Relaxed surfaces of W2N3 (Cm)

Miller indices refer to the conventional cell with roughly a = 5.0 Å, b = 8.6 Å, c = 5.4 Å, beta = 108.3°. A slab's termination, or an adsorbate's site, needn't be the most stable one. Unless it was free, the lattice is the bulk crystal's, which may come from another functional.

A (111) slab with O added as an adsorbate (N18OW12), relaxed in RPBE with the first 17 atoms held:
31
Lattice="5.02 0 0 1.6348 7.7574 0 0 0 22.4855" pbc="T T F"
N 0.291 0.343 6.088
N 5.065 3.737 6.089
W 4.321 1.918 6.498
N 2.518 1.449 6.914
N 2.478 5.302 7.034
W 1.715 3.339 7.191
W 3.142 7.211 7.227
W 4.196 4.439 7.952
N 4.919 6.403 8.025
N 5.047 2.443 8.217
N 2.565 3.609 9.032
N 2.489 7.443 8.998
W 1.619 5.509 9.057
N 4.934 4.643 9.94
N 3.316 0.838 9.993
W 4.148 6.612 10.026
W 4.155 2.677 10.077
W 5.005 0.02 10.889
N 0.801 1.927 10.964
N 2.461 5.821 10.974
N 3.359 2.991 11.909
W 2.487 1.037 11.951
N 5.052 6.895 11.956
N 5.823 4.041 12.676
W 1.617 5.691 12.745
N 0.77 0.186 12.82
W 5.007 2.11 12.909
W 2.351 3.199 13.806
N 3.349 1.499 13.864
N 2.758 5.08 14.107
O 0.84 2.528 14.709

A (111) slab with O added as an adsorbate (N18OW12), relaxed in RPBE with the first 17 atoms held:
31
Lattice="5.02 0 0 1.6348 7.7574 0 0 0 22.4855" pbc="T T F"
N 0.291 0.343 6.088
N 5.065 3.737 6.089
W 4.321 1.918 6.498
N 2.518 1.449 6.914
N 2.478 5.302 7.034
W 1.715 3.339 7.191
W 3.142 7.211 7.227
W 4.196 4.439 7.952
N 4.919 6.403 8.025
N 5.047 2.443 8.217
N 2.565 3.609 9.032
N 2.489 7.443 8.998
W 1.619 5.509 9.057
N 4.934 4.643 9.94
N 3.316 0.838 9.993
W 4.148 6.612 10.026
W 4.155 2.677 10.077
W 5.007 0.011 10.896
N 0.816 1.925 10.941
N 2.448 5.803 10.98
N 3.362 3.006 11.833
N 5.034 6.907 11.945
W 2.468 1.047 11.96
N 0.769 0.19 12.81
W 1.604 5.654 12.758
W 4.969 2.112 12.854
N 5.745 4.001 12.947
N 3.432 1.523 13.842
W 2.324 3.225 14.013
N 2.86 5.158 13.987
O 1.584 2.979 15.551

A (111) slab with CO added as an adsorbate (CN18OW12), relaxed in RPBE with the first 17 atoms held:
32
Lattice="5.02 0 0 1.6348 7.7574 0 0 0 22.4855" pbc="T T F"
N 0.291 0.343 6.088
N 5.065 3.737 6.089
W 4.321 1.918 6.498
N 2.518 1.449 6.914
N 2.478 5.302 7.034
W 1.715 3.339 7.191
W 3.142 7.211 7.227
W 4.196 4.439 7.952
N 4.919 6.403 8.025
N 5.047 2.443 8.217
N 2.565 3.609 9.032
N 2.489 7.443 8.998
W 1.619 5.509 9.057
N 4.934 4.643 9.94
N 3.316 0.838 9.993
W 4.148 6.612 10.026
W 4.155 2.677 10.077
W 5.01 0.01 10.898
N 0.811 1.923 10.956
N 2.449 5.809 10.981
W 2.488 1.028 11.947
N 3.367 2.996 11.866
N 5.045 6.898 11.949
N 0.786 0.184 12.829
W 1.62 5.688 12.769
W 5.03 2.12 12.861
N 5.784 4.018 12.869
W 2.416 3.198 13.816
N 3.415 1.51 13.86
N 2.871 5.11 14.008
C 1.567 2.779 15.693
O 1.116 2.488 16.717

A (111) slab with CO added as an adsorbate (CN18OW12), relaxed in RPBE with the first 17 atoms held:
32
Lattice="5.02 0 0 1.6348 7.7574 0 0 0 22.4855" pbc="T T F"
N 2.908 5.118 5.958
N 3.418 1.545 6.107
W 2.493 3.249 6.32
W 5.037 2.154 7.15
N 5.792 4.058 7.128
N 0.775 0.185 7.168
W 1.638 5.747 7.194
W 2.488 1.017 8.045
N 5.051 6.897 8.048
N 3.301 3.003 8.124
N 0.799 1.93 9.033
N 2.435 5.818 8.998
W 5.019 0.001 9.116
W 4.155 2.677 9.909
N 3.316 0.838 9.992
N 4.934 4.643 10.045
W 4.148 6.612 9.959
N 2.551 3.612 10.976
W 1.607 5.504 10.979
N 2.471 7.436 10.987
N 5.017 2.52 11.807
W 4.177 4.461 12.005
N 4.905 6.404 11.952
W 1.754 3.32 12.816
W 3.112 7.256 12.764
N 2.47 1.387 12.973
N 2.502 5.302 12.954
W 4.22 1.908 13.52
N 0.234 0.348 13.895
N 5.131 3.863 13.944
C 4.237 3.496 14.972
O 3.934 3.942 16.044

A (11-2) slab with O added as an adsorbate (N18OW12), relaxed in RPBE with the first 16 atoms held:
31
Lattice="5.02 0 0 -0.8061 8.8793 0 0 0 21.8788" pbc="T T F"
N 0.964 3.586 5.928
N 0.194 0.09 6.103
W -0.023 2.064 6.57
N 3.429 5.482 6.887
W 4.256 7.361 6.994
W 2.604 3.559 7.081
N 3.34 1.742 7.547
N 0.856 6.594 7.761
W 0.027 4.626 8.039
N 0.93 2.753 8.23
N 3.362 7.78 8.635
W 2.518 5.848 8.903
N 3.333 3.899 9.052
W 2.52 1.954 9.38
N 1.706 0.137 9.523
W 0.045 7.123 9.653
N 0.828 5.169 9.916
N 4.17 1.288 10.312
W 2.538 8.225 10.577
N 3.452 6.336 10.77
N 1.698 2.473 11.167
W 0.821 0.538 11.415
N 0.814 7.472 11.553
W 0.004 5.234 11.711
N 4.194 3.6 11.797
W 3.367 1.709 12.266
N 3.366 8.78 12.38
W 0.693 2.884 13.063
N 1.13 4.783 13.142
N 1.712 1.266 13.312
O 4.188 2.36 14.012

A (11-2) slab with O added as an adsorbate (N18OW12), relaxed in RPBE with the first 16 atoms held:
31
Lattice="5.02 0 0 -0.8061 8.8793 0 0 0 21.8788" pbc="T T F"
N 0.964 3.586 5.928
N 0.194 0.09 6.103
W -0.023 2.064 6.57
N 3.429 5.482 6.887
W 4.256 7.361 6.994
W 2.604 3.559 7.081
N 3.34 1.742 7.547
N 0.856 6.594 7.761
W 0.027 4.626 8.039
N 0.93 2.753 8.23
N 3.362 7.78 8.635
W 2.518 5.848 8.903
N 3.333 3.899 9.052
W 2.52 1.954 9.38
N 1.706 0.137 9.523
W 0.045 7.123 9.653
N 0.821 5.158 9.927
N 4.177 1.287 10.299
W 2.546 8.229 10.583
N 3.443 6.342 10.765
N 1.704 2.475 11.083
W 0.793 0.554 11.422
N 0.808 7.502 11.544
W -0.023 5.197 11.718
N 4.114 3.585 12.042
W 3.307 1.708 12.234
N 3.377 8.797 12.384
N 1.18 4.858 13.06
N 1.8 1.361 13.341
W 0.618 2.957 13.299
O -0.234 2.881 14.796

A (11-2) slab with CO added as an adsorbate (CN18OW12), relaxed in RPBE with the first 16 atoms held:
32
Lattice="5.02 0 0 -0.8061 8.8793 0 0 0 21.8788" pbc="T T F"
N 0.964 3.586 5.928
N 0.194 0.09 6.103
W -0.023 2.064 6.57
N 3.429 5.482 6.887
W 4.256 7.361 6.994
W 2.604 3.559 7.081
N 3.34 1.742 7.547
N 0.856 6.594 7.761
W 0.027 4.626 8.039
N 0.93 2.753 8.23
N 3.362 7.78 8.635
W 2.518 5.848 8.903
N 3.333 3.899 9.052
W 2.52 1.954 9.38
N 1.706 0.137 9.523
W 0.045 7.123 9.653
N 0.812 5.162 9.924
N 4.179 1.284 10.315
W 2.547 8.223 10.588
N 3.446 6.339 10.764
N 1.727 2.476 11.127
W 0.829 0.532 11.412
N 0.818 7.472 11.549
W -0.006 5.236 11.728
N 4.171 3.593 11.954
W 3.394 1.707 12.228
N 3.406 8.782 12.396
N 1.224 4.801 13.048
W 0.747 2.889 13.079
N 1.787 1.283 13.318
C -0.134 2.752 14.977
O 4.408 2.631 16.022

A (11-2) slab with CO added as an adsorbate (CN18OW12), relaxed in RPBE with the first 16 atoms held:
32
Lattice="5.02 0 0 -0.8061 8.8793 0 0 0 21.8788" pbc="T T F"
N 1.858 1.355 5.983
N 1.246 4.804 6.294
W 0.851 2.909 6.446
N 3.419 8.773 6.994
W 3.429 1.715 7.161
N 4.196 3.612 7.456
W 0.006 5.282 7.625
N 0.826 7.463 7.826
W 0.839 0.509 7.974
N 1.681 2.464 8.23
N 3.463 6.316 8.635
W 2.56 8.211 8.809
N 4.184 1.276 9.068
N 0.812 5.191 9.428
W 0.045 7.123 9.726
N 1.706 0.137 9.856
W 2.522 1.97 9.954
N 3.323 3.934 10.355
W 2.525 5.842 10.519
N 3.349 7.784 10.752
N 0.941 2.729 11.143
W 0.018 4.624 11.355
N 0.857 6.596 11.626
N 3.297 1.73 11.876
W 2.595 3.561 12.274
W 4.259 7.355 12.383
N 3.426 5.495 12.505
W -0.048 1.997 12.76
N 0.227 0.094 13.261
N 0.852 3.922 13.315
C -0.094 3.448 14.296
O 4.635 3.813 15.405
